Relaxed surfaces of Ni2NbBO6 (Pnma)

Miller indices refer to the conventional cell with roughly a = 10.1 Å, b = 8.6 Å, c = 4.5 Å. A slab's termination, or an adsorbate's site, needn't be the most stable one. Unless it was free, the lattice is the bulk crystal's, which may come from another functional.

A (210) slab with CO added as an adsorbate (B16CNb16Ni32O97, net moment 2 μB), relaxed in r2SCAN+U with the first 52 atoms held:
162
Lattice="8.9931 0 0 0 19.9981 0 0 0 22.785" pbc="T T F"
O 0.991 8.582 6.266
O 5.491 8.581 6.267
O 1.251 18.583 6.264
O 5.748 18.583 6.267
O 3.45 6.519 6.416
O 7.941 6.521 6.419
O 3.293 16.521 6.416
O 7.789 16.52 6.417
Ni 0.118 0.094 6.621
Ni 4.614 0.095 6.621
Ni 2.125 10.091 6.621
Ni 6.624 10.093 6.622
O 3.663 1.899 6.749
O 1.116 3.38 6.705
O 5.612 3.379 6.704
O 3.076 11.898 6.749
O 1.127 13.378 6.702
O 5.625 13.378 6.704
O 8.159 1.901 6.75
Ni 2.195 5.126 6.784
Ni 6.687 5.124 6.782
O 7.574 11.897 6.751
Ni 0.051 15.122 6.782
Ni 4.548 15.125 6.781
B 4.323 3.087 6.977
B 8.819 3.089 6.978
B 2.416 13.087 6.977
B 6.914 13.087 6.977
Nb 4.386 7.723 7.441
Nb 8.88 7.723 7.442
Nb 2.355 17.724 7.44
Nb 6.852 17.724 7.441
O 3.491 3.944 7.757
O 7.987 3.946 7.758
O 3.25 13.945 7.754
O 7.746 13.944 7.757
O 3.247 9.151 7.889
O 7.744 9.153 7.893
O 3.492 19.153 7.891
O 7.99 19.153 7.891
O 1.211 0.829 8.028
O 5.708 0.829 8.029
O 1.032 10.827 8.029
O 5.527 10.829 8.026
O 1.168 6.066 8.122
O 5.666 6.064 8.124
O 1.074 16.065 8.121
O 5.571 16.065 8.122
Nb 2.228 2.28 8.37
Nb 6.726 2.279 8.37
Nb 0.015 12.277 8.37
Nb 4.511 12.28 8.368
B 1.824 6.779 9.246
B 6.327 6.779 9.247
Ni 4.395 4.974 9.285
Ni 8.885 4.976 9.29
O 3.239 6.732 9.281
O 7.738 6.733 9.291
O 1.127 8.065 9.27
O 5.625 8.065 9.272
Ni 2.347 14.972 9.287
Ni 6.844 14.972 9.288
O 3.499 16.735 9.284
O 7.996 16.734 9.284
B 0.417 16.775 9.25
B 4.913 16.775 9.251
O 1.115 18.067 9.275
O 5.612 18.066 9.276
O 1.11 3.293 9.434
O 5.614 3.3 9.43
O 1.131 13.296 9.427
O 5.627 13.295 9.43
Ni 2.116 9.787 9.471
Ni 6.614 9.787 9.462
Ni 0.125 19.785 9.47
Ni 4.621 19.783 9.47
O 3.291 1.45 9.766
O 7.788 1.454 9.769
O 3.459 11.449 9.766
O 7.936 11.451 9.758
O 1.2 5.998 10.516
O 5.703 6.007 10.531
O 1.042 16.003 10.519
O 5.539 16.003 10.52
O 3.371 4.16 10.845
Ni 4.349 7.664 10.804
Ni 8.875 7.668 10.838
Ni 2.373 17.663 10.816
Ni 6.872 17.662 10.817
O 7.875 4.176 10.883
O 3.363 14.156 10.853
O 7.859 14.155 10.855
O 1.249 0.725 11.002
B 2.663 0.681 11.036
O 5.747 0.72 11
B 7.161 0.677 11.038
Ni 0.094 2.485 11.006
Ni 4.599 2.48 10.994
O 3.377 9.384 11.002
O 7.877 9.385 10.995
O 0.991 10.735 10.984
B 4.073 10.669 11.042
O 5.494 10.703 11.01
B 8.574 10.682 11.026
Ni 2.147 12.475 10.999
Ni 6.64 12.476 10.998
O 3.36 19.387 11.013
O 7.859 19.386 11.012
Nb 2.258 5.166 11.907
Nb 6.759 5.202 11.934
Nb 4.477 15.166 11.918
Nb 8.976 15.166 11.918
O 3.321 1.394 12.161
O 7.816 1.39 12.166
O 3.421 11.382 12.163
O 7.91 11.379 12.154
O 3.276 6.609 12.254
O 7.804 6.65 12.309
O 1.031 8.32 12.322
O 3.462 16.62 12.255
O 7.961 16.621 12.257
O 5.48 8.285 12.366
O 1.245 18.299 12.395
O 5.742 18.299 12.396
O 5.496 3.527 12.517
O 1.244 13.503 12.53
O 5.743 13.501 12.535
O 0.995 3.524 12.559
Nb 2.115 9.696 12.838
Nb 6.635 9.693 12.801
Nb 0.106 19.725 12.845
Nb 4.598 19.722 12.842
B 0.134 4.363 13.323
B 4.662 4.375 13.304
B 2.08 14.357 13.308
B 6.575 14.362 13.31
Ni 2.298 2.326 13.507
Ni 6.778 2.326 13.5
O 0.765 5.573 13.538
O 5.322 5.561 13.54
Ni 4.459 12.301 13.497
Ni 8.936 12.314 13.499
O 1.422 15.547 13.538
O 5.915 15.551 13.536
O 3.372 4.079 13.577
O 7.848 4.058 13.598
O 3.37 14.063 13.577
O 7.865 14.073 13.58
Ni 4.36 7.364 13.662
Ni 2.365 17.35 13.662
Ni 6.864 17.354 13.662
Ni 8.758 7.2 13.819
O 1.045 0.93 13.869
O 5.527 0.934 13.868
O 7.727 8.739 13.948
O 1.155 10.902 13.868
O 5.724 10.891 13.853
O 3.24 8.854 14.03
O 3.495 18.864 14.017
O 7.995 18.868 14.019
C 0.391 7.545 15.46
O 0.728 7.811 16.504

A (210) slab with CO added as an adsorbate (B16CNb16Ni32O97), relaxed in r2SCAN+U with the first 52 atoms held:
162
Lattice="8.9931 0 0 0 19.9981 0 0 0 22.785" pbc="T T F"
O 0.991 8.582 6.266
O 5.491 8.581 6.267
O 1.251 18.583 6.264
O 5.748 18.583 6.267
O 3.45 6.519 6.416
O 7.941 6.521 6.419
O 3.293 16.521 6.416
O 7.789 16.52 6.417
Ni 0.118 0.094 6.621
Ni 4.614 0.095 6.621
Ni 2.125 10.091 6.621
Ni 6.624 10.093 6.622
O 3.663 1.899 6.749
O 1.116 3.38 6.705
O 5.612 3.379 6.704
O 3.076 11.898 6.749
O 1.127 13.378 6.702
O 5.625 13.378 6.704
O 8.159 1.901 6.75
Ni 2.195 5.126 6.784
Ni 6.687 5.124 6.782
O 7.574 11.897 6.751
Ni 0.051 15.122 6.782
Ni 4.548 15.125 6.781
B 4.323 3.087 6.977
B 8.819 3.089 6.978
B 2.416 13.087 6.977
B 6.914 13.087 6.977
Nb 4.386 7.723 7.441
Nb 8.88 7.723 7.442
Nb 2.355 17.724 7.44
Nb 6.852 17.724 7.441
O 3.491 3.944 7.757
O 7.987 3.946 7.758
O 3.25 13.945 7.754
O 7.746 13.944 7.757
O 3.247 9.151 7.889
O 7.744 9.153 7.893
O 3.492 19.153 7.891
O 7.99 19.153 7.891
O 1.211 0.829 8.028
O 5.708 0.829 8.029
O 1.032 10.827 8.029
O 5.527 10.829 8.026
O 1.168 6.066 8.122
O 5.666 6.064 8.124
O 1.074 16.065 8.121
O 5.571 16.065 8.122
Nb 2.228 2.28 8.37
Nb 6.726 2.279 8.37
Nb 0.015 12.277 8.37
Nb 4.511 12.28 8.368
B 0.416 16.776 9.248
B 4.913 16.777 9.248
Ni 4.397 4.974 9.293
Ni 8.888 4.976 9.29
O 3.24 6.734 9.284
O 7.739 6.738 9.291
B 1.825 6.776 9.252
B 6.325 6.776 9.255
O 1.125 8.066 9.279
O 5.624 8.067 9.273
Ni 2.348 14.974 9.286
Ni 6.844 14.974 9.286
O 3.499 16.734 9.283
O 7.996 16.734 9.283
O 1.115 18.066 9.272
O 5.611 18.067 9.273
O 1.112 3.296 9.428
O 5.616 3.299 9.43
O 1.129 13.297 9.428
O 5.624 13.298 9.428
Ni 2.113 9.784 9.465
Ni 6.612 9.785 9.466
Ni 0.127 19.784 9.468
Ni 4.623 19.785 9.468
O 3.292 1.447 9.765
O 7.788 1.447 9.765
O 3.442 11.449 9.762
O 7.943 11.449 9.764
O 1.203 6.004 10.519
O 5.71 6.012 10.53
O 1.042 16.003 10.518
O 5.539 16.004 10.518
Ni 4.361 7.665 10.812
Ni 8.862 7.666 10.834
Ni 2.374 17.665 10.814
Ni 6.87 17.665 10.814
O 3.383 4.147 10.855
O 7.883 4.177 10.872
O 3.36 14.157 10.857
O 7.858 14.156 10.854
O 1.253 0.714 10.999
B 2.668 0.674 11.032
O 5.749 0.716 11
B 7.163 0.672 11.035
Ni 0.097 2.474 10.992
Ni 4.602 2.48 10.998
O 3.37 9.387 11.008
O 7.867 9.387 11.01
O 0.987 10.718 11.002
B 4.066 10.681 11.027
O 5.48 10.723 10.992
B 8.565 10.676 11.035
Ni 2.139 12.482 10.995
Ni 6.637 12.482 10.994
O 3.365 19.381 11.009
O 7.861 19.381 11.008
Nb 2.263 5.166 11.912
Nb 6.782 5.204 11.938
Nb 4.476 15.176 11.913
Nb 8.973 15.174 11.914
O 3.329 1.383 12.159
O 7.821 1.382 12.162
O 3.408 11.389 12.158
O 7.907 11.391 12.16
O 3.279 6.618 12.255
O 7.807 6.643 12.32
O 3.458 16.625 12.257
O 7.955 16.623 12.255
O 0.992 8.304 12.395
O 5.478 8.301 12.386
O 1.244 18.296 12.391
O 5.742 18.297 12.392
O 1.01 3.471 12.511
O 5.512 3.518 12.522
O 1.24 13.507 12.531
O 5.736 13.512 12.525
Nb 2.131 9.727 12.831
Nb 6.609 9.739 12.832
Nb 0.11 19.726 12.844
Nb 4.605 19.726 12.842
B 0.184 4.329 13.293
B 4.674 4.364 13.303
B 2.071 14.368 13.308
B 6.569 14.366 13.308
Ni 2.31 2.319 13.502
Ni 6.797 2.327 13.497
O 0.858 5.507 13.518
O 5.33 5.555 13.542
Ni 4.429 12.338 13.496
Ni 8.933 12.326 13.499
O 1.411 15.556 13.535
O 5.91 15.555 13.536
O 3.388 4.066 13.581
O 7.888 4.056 13.586
O 3.361 14.079 13.583
O 7.858 14.073 13.581
Ni 4.372 7.355 13.658
Ni 2.365 17.361 13.663
Ni 6.863 17.36 13.663
Ni 8.932 7.374 13.762
O 1.053 0.924 13.871
O 5.54 0.933 13.866
O 1.187 10.918 13.869
O 5.67 10.941 13.863
O 3.219 8.853 14.023
O 7.693 8.895 14.015
O 3.501 18.868 14.018
O 7.998 18.867 14.018
C 0.834 7.899 15.476
O 1.161 8.265 16.486

A (210) slab with CO added as an adsorbate (B16CNb16Ni32O97), relaxed in r2SCAN+U with the first 52 atoms held:
162
Lattice="8.9931 0 0 0 19.9981 0 0 0 22.785" pbc="T T F"
O 0.991 8.582 6.266
O 5.491 8.581 6.267
O 1.251 18.583 6.264
O 5.748 18.583 6.267
O 3.45 6.519 6.416
O 7.941 6.521 6.419
O 3.293 16.521 6.416
O 7.789 16.52 6.417
Ni 0.118 0.094 6.621
Ni 4.614 0.095 6.621
Ni 2.125 10.091 6.621
Ni 6.624 10.093 6.622
O 3.663 1.899 6.749
O 1.116 3.38 6.705
O 5.612 3.379 6.704
O 3.076 11.898 6.749
O 1.127 13.378 6.702
O 5.625 13.378 6.704
O 8.159 1.901 6.75
Ni 2.195 5.126 6.784
Ni 6.687 5.124 6.782
O 7.574 11.897 6.751
Ni 0.051 15.122 6.782
Ni 4.548 15.125 6.781
B 4.323 3.087 6.977
B 8.819 3.089 6.978
B 2.416 13.087 6.977
B 6.914 13.087 6.977
Nb 4.386 7.723 7.441
Nb 8.88 7.723 7.442
Nb 2.355 17.724 7.44
Nb 6.852 17.724 7.441
O 3.491 3.944 7.757
O 7.987 3.946 7.758
O 3.25 13.945 7.754
O 7.746 13.944 7.757
O 3.247 9.151 7.889
O 7.744 9.153 7.893
O 3.492 19.153 7.891
O 7.99 19.153 7.891
O 1.211 0.829 8.028
O 5.708 0.829 8.029
O 1.032 10.827 8.029
O 5.527 10.829 8.026
O 1.168 6.066 8.122
O 5.666 6.064 8.124
O 1.074 16.065 8.121
O 5.571 16.065 8.122
Nb 2.228 2.28 8.37
Nb 6.726 2.279 8.37
Nb 0.015 12.277 8.37
Nb 4.511 12.28 8.368
B 1.829 6.778 9.248
B 6.325 6.777 9.25
B 0.414 16.776 9.248
Ni 4.394 4.973 9.288
Ni 8.889 4.973 9.288
O 3.242 6.734 9.285
O 7.738 6.734 9.284
O 1.133 8.069 9.273
O 5.626 8.067 9.275
Ni 2.347 14.974 9.286
Ni 6.838 14.973 9.287
O 3.497 16.735 9.281
O 7.993 16.734 9.282
B 4.912 16.773 9.253
O 1.113 18.067 9.272
O 5.609 18.067 9.273
O 1.114 3.297 9.43
O 5.611 3.297 9.43
O 1.13 13.292 9.431
O 5.626 13.293 9.43
Ni 2.127 9.79 9.469
Ni 6.614 9.787 9.469
Ni 0.124 19.784 9.469
Ni 4.621 19.784 9.469
O 3.291 1.45 9.766
O 7.787 1.449 9.766
O 7.949 11.446 9.766
O 3.456 11.452 9.774
O 1.203 6.004 10.52
O 5.698 6.005 10.521
O 1.037 16.003 10.516
O 5.532 16.004 10.519
Ni 4.37 7.668 10.819
Ni 8.868 7.663 10.811
O 3.361 14.156 10.85
Ni 2.373 17.666 10.811
Ni 6.864 17.665 10.813
O 3.381 4.158 10.857
O 7.873 4.156 10.856
O 7.844 14.152 10.857
O 1.25 0.721 11
B 2.664 0.677 11.035
O 5.746 0.72 11.001
B 7.16 0.676 11.035
Ni 0.099 2.478 10.997
Ni 4.597 2.479 10.998
O 3.382 9.39 11.017
O 7.886 9.383 11.002
O 1.002 10.719 10.997
O 5.496 10.715 11.007
B 8.579 10.679 11.025
Ni 2.154 12.484 11.006
Ni 6.63 12.473 11.009
O 3.362 19.385 11.011
O 7.857 19.384 11.011
B 4.084 10.683 11.051
Nb 2.266 5.173 11.916
Nb 6.761 5.174 11.916
Nb 4.468 15.168 11.923
Nb 8.96 15.175 11.907
O 3.322 1.389 12.162
O 7.818 1.388 12.162
O 3.426 11.385 12.183
O 7.926 11.384 12.155
O 3.453 16.627 12.25
O 7.947 16.627 12.249
O 3.279 6.627 12.261
O 7.785 6.621 12.253
O 1.009 8.298 12.387
O 5.502 8.296 12.397
O 1.24 18.304 12.386
O 5.738 18.3 12.395
O 1.002 3.508 12.526
O 5.498 3.51 12.531
O 1.242 13.525 12.531
O 5.712 13.486 12.55
Nb 2.139 9.73 12.827
Nb 6.664 9.714 12.839
Nb 0.102 19.727 12.843
Nb 4.602 19.728 12.844
B 0.171 4.363 13.309
B 4.666 4.368 13.31
B 6.556 14.349 13.306
B 2.061 14.402 13.304
Ni 2.297 2.326 13.502
Ni 6.795 2.328 13.502
O 0.835 5.549 13.54
O 5.324 5.556 13.538
Ni 8.932 12.336 13.492
O 5.91 15.548 13.532
O 1.385 15.579 13.535
O 3.376 4.074 13.582
O 7.875 4.074 13.582
Ni 4.401 12.305 13.624
O 3.354 14.135 13.572
O 7.85 14.065 13.575
Ni 8.885 7.347 13.66
Ni 4.377 7.365 13.662
Ni 2.36 17.367 13.657
Ni 6.858 17.354 13.661
O 1.041 0.932 13.868
O 5.54 0.933 13.868
O 1.199 10.936 13.862
O 5.776 10.928 13.871
O 3.25 8.89 14.019
O 7.765 8.854 14.02
O 3.496 18.872 14.019
O 7.993 18.864 14.018
C 3.458 11.59 15.282
O 3.148 11.243 16.304

A (210) slab with H2O added as an adsorbate (B16H2Nb16Ni32O97), relaxed in r2SCAN+U with the first 52 atoms held:
163
Lattice="8.9931 0 0 0 19.9981 0 0 0 22.785" pbc="T T F"
O 0.991 8.582 6.266
O 5.491 8.581 6.267
O 1.251 18.583 6.264
O 5.748 18.583 6.267
O 3.45 6.519 6.416
O 7.941 6.521 6.419
O 3.293 16.521 6.416
O 7.789 16.52 6.417
Ni 0.118 0.094 6.621
Ni 4.614 0.095 6.621
Ni 2.125 10.091 6.621
Ni 6.624 10.093 6.622
O 3.663 1.899 6.749
O 1.116 3.38 6.705
O 5.612 3.379 6.704
O 3.076 11.898 6.749
O 1.127 13.378 6.702
O 5.625 13.378 6.704
O 8.159 1.901 6.75
Ni 2.195 5.126 6.784
Ni 6.687 5.124 6.782
O 7.574 11.897 6.751
Ni 0.051 15.122 6.782
Ni 4.548 15.125 6.781
B 4.323 3.087 6.977
B 8.819 3.089 6.978
B 2.416 13.087 6.977
B 6.914 13.087 6.977
Nb 4.386 7.723 7.441
Nb 8.88 7.723 7.442
Nb 2.355 17.724 7.44
Nb 6.852 17.724 7.441
O 3.491 3.944 7.757
O 7.987 3.946 7.758
O 3.25 13.945 7.754
O 7.746 13.944 7.757
O 3.247 9.151 7.889
O 7.744 9.153 7.893
O 3.492 19.153 7.891
O 7.99 19.153 7.891
O 1.211 0.829 8.028
O 5.708 0.829 8.029
O 1.032 10.827 8.029
O 5.527 10.829 8.026
O 1.168 6.066 8.122
O 5.666 6.064 8.124
O 1.074 16.065 8.121
O 5.571 16.065 8.122
Nb 2.228 2.28 8.37
Nb 6.726 2.279 8.37
Nb 0.015 12.277 8.37
Nb 4.511 12.28 8.368
B 6.329 6.777 9.248
B 4.904 16.779 9.243
Ni 4.398 4.978 9.283
Ni 8.898 4.974 9.295
O 3.247 6.735 9.278
O 7.743 6.734 9.282
B 1.831 6.769 9.257
O 1.133 8.063 9.275
O 5.63 8.067 9.271
Ni 2.34 14.975 9.284
Ni 6.841 14.977 9.285
O 3.493 16.733 9.282
O 7.99 16.74 9.291
B 0.412 16.781 9.252
O 1.114 18.067 9.282
O 5.6 18.069 9.273
O 1.124 3.3 9.435
O 5.623 3.305 9.43
O 1.126 13.301 9.425
O 5.625 13.299 9.429
Ni 2.12 9.779 9.467
Ni 6.616 9.783 9.468
Ni 0.119 19.783 9.472
Ni 4.616 19.788 9.481
O 3.302 1.443 9.749
O 7.777 1.437 9.762
O 3.451 11.442 9.759
O 7.945 11.446 9.763
O 1.224 5.997 10.524
O 5.711 6.007 10.519
O 1.035 16.007 10.53
O 5.531 16.01 10.524
O 3.404 4.154 10.844
Ni 4.371 7.663 10.812
Ni 8.878 7.663 10.814
O 3.354 14.139 10.837
Ni 2.383 17.677 10.831
Ni 6.814 17.68 10.833
O 7.897 4.152 10.872
O 7.846 14.155 10.853
O 1.261 0.702 10.99
B 2.676 0.67 11.02
O 5.734 0.741 11.048
B 7.16 0.693 11.039
Ni 0.14 2.478 11.006
Ni 4.606 2.505 10.993
O 3.381 9.381 11.008
O 7.878 9.381 11.008
O 0.993 10.714 10.995
B 4.077 10.671 11.029
O 5.491 10.715 10.996
B 8.573 10.671 11.031
Ni 2.137 12.465 10.982
Ni 6.636 12.471 10.993
O 3.379 19.386 11.033
O 7.822 19.378 11.014
Nb 2.299 5.155 11.929
Nb 6.783 5.191 11.912
Nb 4.465 15.15 11.9
Nb 8.943 15.185 11.911
O 3.329 1.406 12.129
O 7.861 1.4 12.124
O 3.417 11.383 12.154
O 7.912 11.383 12.157
O 7.909 16.633 12.245
O 3.303 6.625 12.251
O 7.805 6.637 12.253
O 3.448 16.597 12.254
O 1.011 8.306 12.389
O 5.505 8.3 12.387
O 1.285 18.29 12.448
O 1.219 13.484 12.492
O 5.726 13.497 12.524
O 5.619 18.38 12.456
O 1.045 3.51 12.57
O 5.545 3.507 12.554
Nb 2.145 9.729 12.843
Nb 6.642 9.723 12.843
Nb 0.07 19.687 12.841
Nb 4.627 19.906 12.928
B 0.228 4.388 13.324
B 4.708 4.386 13.312
B 2.048 14.319 13.284
B 6.553 14.36 13.304
Ni 6.971 2.404 13.487
O 0.875 5.582 13.546
O 5.376 5.575 13.531
Ni 4.438 12.31 13.501
Ni 8.931 12.32 13.496
O 1.374 15.501 13.533
O 5.879 15.542 13.532
Ni 2.349 2.251 13.634
O 3.418 4.117 13.57
O 7.923 4.124 13.604
O 3.338 14.045 13.566
O 7.843 14.076 13.576
Ni 6.786 17.362 13.647
Ni 4.388 7.362 13.66
Ni 8.895 7.364 13.667
Ni 2.331 17.233 13.678
O 5.872 0.875 13.79
O 0.913 0.913 13.869
O 1.203 10.935 13.866
O 5.701 10.926 13.868
O 3.25 8.871 14.018
O 7.748 8.868 14.018
O 7.967 18.814 14.018
O 3.565 18.637 14.204
O 3.49 1.066 14.684
H 3.188 19.332 14.787
H 4.217 1.476 15.159

A (210) slab with H2O added as an adsorbate (B16H2Nb16Ni32O97, net moment 2 μB), relaxed in r2SCAN+U with the first 52 atoms held:
163
Lattice="8.9931 0 0 0 19.9981 0 0 0 22.785" pbc="T T F"
O 0.991 8.582 6.266
O 5.491 8.581 6.267
O 1.251 18.583 6.264
O 5.748 18.583 6.267
O 3.45 6.519 6.416
O 7.941 6.521 6.419
O 3.293 16.521 6.416
O 7.789 16.52 6.417
Ni 0.118 0.094 6.621
Ni 4.614 0.095 6.621
Ni 2.125 10.091 6.621
Ni 6.624 10.093 6.622
O 3.663 1.899 6.749
O 1.116 3.38 6.705
O 5.612 3.379 6.704
O 3.076 11.898 6.749
O 1.127 13.378 6.702
O 5.625 13.378 6.704
O 8.159 1.901 6.75
Ni 2.195 5.126 6.784
Ni 6.687 5.124 6.782
O 7.574 11.897 6.751
Ni 0.051 15.122 6.782
Ni 4.548 15.125 6.781
B 4.323 3.087 6.977
B 8.819 3.089 6.978
B 2.416 13.087 6.977
B 6.914 13.087 6.977
Nb 4.386 7.723 7.441
Nb 8.88 7.723 7.442
Nb 2.355 17.724 7.44
Nb 6.852 17.724 7.441
O 3.491 3.944 7.757
O 7.987 3.946 7.758
O 3.25 13.945 7.754
O 7.746 13.944 7.757
O 3.247 9.151 7.889
O 7.744 9.153 7.893
O 3.492 19.153 7.891
O 7.99 19.153 7.891
O 1.211 0.829 8.028
O 5.708 0.829 8.029
O 1.032 10.827 8.029
O 5.527 10.829 8.026
O 1.168 6.066 8.122
O 5.666 6.064 8.124
O 1.074 16.065 8.121
O 5.571 16.065 8.122
Nb 2.228 2.28 8.37
Nb 6.726 2.279 8.37
Nb 0.015 12.277 8.37
Nb 4.511 12.28 8.368
B 1.825 6.778 9.249
B 6.323 6.778 9.249
Ni 4.392 4.974 9.288
Ni 8.889 4.976 9.288
O 3.239 6.732 9.284
O 7.736 6.735 9.286
O 1.125 8.067 9.272
O 5.625 8.066 9.273
Ni 2.349 14.973 9.287
Ni 6.844 14.972 9.289
O 3.501 16.735 9.285
O 7.997 16.733 9.285
B 0.417 16.774 9.25
B 4.916 16.774 9.255
O 1.115 18.065 9.277
O 5.614 18.068 9.275
O 1.115 3.298 9.431
O 5.612 3.298 9.431
O 1.124 13.297 9.431
O 5.625 13.297 9.435
Ni 2.117 9.784 9.46
Ni 6.604 9.789 9.467
Ni 0.127 19.785 9.47
Ni 4.623 19.785 9.469
O 3.44 11.44 9.74
O 3.293 1.452 9.766
O 7.791 1.452 9.766
O 7.939 11.449 9.768
O 1.197 6.01 10.522
O 5.695 6.007 10.522
O 1.042 15.998 10.521
O 5.543 16.007 10.517
Ni 4.369 7.662 10.814
Ni 8.855 7.676 10.813
Ni 2.379 17.665 10.815
Ni 6.875 17.665 10.817
O 3.376 4.165 10.861
O 7.876 4.165 10.861
O 3.368 14.16 10.853
O 7.847 14.157 10.875
O 1.253 0.722 11.002
B 2.668 0.68 11.037
O 5.751 0.722 11.002
B 7.165 0.68 11.038
Ni 0.102 2.485 11.001
Ni 4.597 2.484 11
O 3.372 9.357 10.986
O 7.854 9.394 11.02
O 0.981 10.714 10.994
B 4.053 10.673 11.041
O 5.478 10.718 10.999
B 8.562 10.685 11.025
Ni 2.155 12.47 10.999
Ni 6.619 12.478 11.006
O 3.366 19.388 11.013
O 7.863 19.388 11.014
Nb 2.26 5.182 11.918
Nb 6.759 5.18 11.918
Nb 4.482 15.168 11.919
Nb 8.981 15.166 11.922
O 3.375 11.346 12.132
O 3.325 1.394 12.164
O 7.822 1.393 12.164
O 7.919 11.403 12.158
O 3.472 16.626 12.247
O 3.274 6.637 12.263
O 7.765 6.642 12.257
O 7.975 16.623 12.259
O 1.001 8.323 12.383
O 5.487 8.334 12.404
O 1.254 18.302 12.397
O 5.75 18.302 12.397
O 0.999 3.525 12.537
O 5.496 3.52 12.534
O 1.272 13.506 12.548
O 5.726 13.479 12.574
Nb 2.156 9.746 12.803
Nb 6.611 9.784 12.829
Nb 0.113 19.729 12.844
Nb 4.611 19.731 12.843
B 0.165 4.386 13.313
B 4.662 4.378 13.312
B 6.572 14.35 13.335
B 2.105 14.372 13.315
Ni 2.298 2.335 13.501
Ni 6.797 2.336 13.501
O 0.818 5.579 13.535
O 5.321 5.568 13.539
Ni 8.94 12.339 13.503
O 1.439 15.554 13.544
O 5.929 15.553 13.527
O 3.373 4.085 13.586
O 7.869 4.089 13.585
O 3.409 14.117 13.59
O 7.869 14.067 13.591
Ni 4.378 7.372 13.658
Ni 8.854 7.396 13.652
Ni 4.568 12.519 13.741
Ni 2.381 17.361 13.662
Ni 6.874 17.356 13.662
O 5.721 11.053 13.846
O 1.048 0.937 13.868
O 5.546 0.938 13.867
O 1.238 10.962 13.892
O 3.266 8.915 14.011
O 7.724 8.921 14
O 3.508 18.874 14.019
O 8.002 18.87 14.018
H 2.604 11.522 14.758
O 3.52 11.707 15.109
H 3.923 10.823 15.162
